Relaxed structures: MoSTe on SbI3

In the stack, the two sheets are strained by up to about 3% to share a cell.

The stack (I24Mo19S19Sb8Te19), relaxed in r2SCAN+rVV10:
89
Lattice="14.7496 0 0 -7.3748 12.7735 0 0 0 24.7863" pbc="T T F"
I 4.873 0.001 6.988
I 12.247 0 6.988
I 1.253 2.166 6.988
I 8.623 2.167 6.985
I -2.438 4.22 6.987
I 4.938 4.221 6.986
I 1.185 6.384 6.986
I 8.561 6.388 6.985
I -2.436 8.553 6.985
I 4.938 8.553 6.988
I -6.122 10.608 6.988
I 1.25 10.605 6.986
Sb 3.688 2.131 8.768
Sb 11.062 2.13 8.775
Sb -0.001 4.264 8.771
Sb 7.376 4.255 8.776
Sb 0 8.518 8.775
Sb 7.374 8.51 8.772
Sb -3.687 10.642 8.769
Sb 3.687 10.643 8.774
I 2.503 0.001 10.562
I 6.132 2.171 10.577
I 13.49 2.164 10.572
I 2.434 4.233 10.564
I 9.813 4.225 10.582
I -1.193 6.389 10.575
I 6.188 6.386 10.582
I -4.93 8.54 10.562
I 2.437 8.549 10.579
I -1.24 10.607 10.572
I 6.122 10.604 10.573
I 2.491 12.771 10.572
Te 11.185 0.622 14.438
Te 5.35 1.284 14.442
Te -0.458 1.96 14.45
Te 8.459 2.631 14.429
Te 2.641 3.299 14.448
Te 11.57 3.979 14.431
Te 5.742 4.649 14.431
Te -0.073 5.317 14.437
Te 8.848 6 14.428
Te 3.028 6.666 14.432
Te -2.797 7.343 14.431
Te 6.132 8.018 14.434
Te 0.308 8.685 14.43
Te 9.233 9.365 14.447
Te 3.418 10.035 14.433
Te -2.416 10.705 14.443
Te 6.525 11.382 14.449
Te 0.695 12.046 14.432
Te -5.129 12.718 14.459
Mo 0.31 0.171 16.332
Mo 9.237 0.843 16.312
Mo 3.416 1.513 16.328
Mo 12.343 2.189 16.318
Mo 6.52 2.858 16.312
Mo 0.7 3.533 16.324
Mo 9.625 4.204 16.307
Mo 3.805 4.876 16.316
Mo -2.018 5.549 16.311
Mo 6.908 6.22 16.31
Mo 1.087 6.894 16.312
Mo 10.013 7.564 16.314
Mo 4.192 8.238 16.312
Mo -1.63 8.91 16.313
Mo 7.295 9.583 16.322
Mo 1.474 10.254 16.311
Mo -4.348 10.925 16.329
Mo 4.578 11.601 16.318
Mo -1.242 12.269 16.318
S 11.174 0.619 17.776
S 5.36 1.29 17.777
S -0.468 1.966 17.782
S 8.461 2.637 17.772
S 2.641 3.309 17.782
S 11.565 3.982 17.771
S 5.744 4.652 17.773
S -0.079 5.33 17.776
S 8.849 5.993 17.77
S 3.028 6.669 17.773
S -2.794 7.341 17.77
S 6.133 8.012 17.774
S 0.31 8.687 17.773
S 9.236 9.354 17.78
S 3.413 10.03 17.772
S -2.403 10.701 17.78
S 6.517 11.375 17.782
S 0.701 12.046 17.773
S -5.122 12.717 17.787
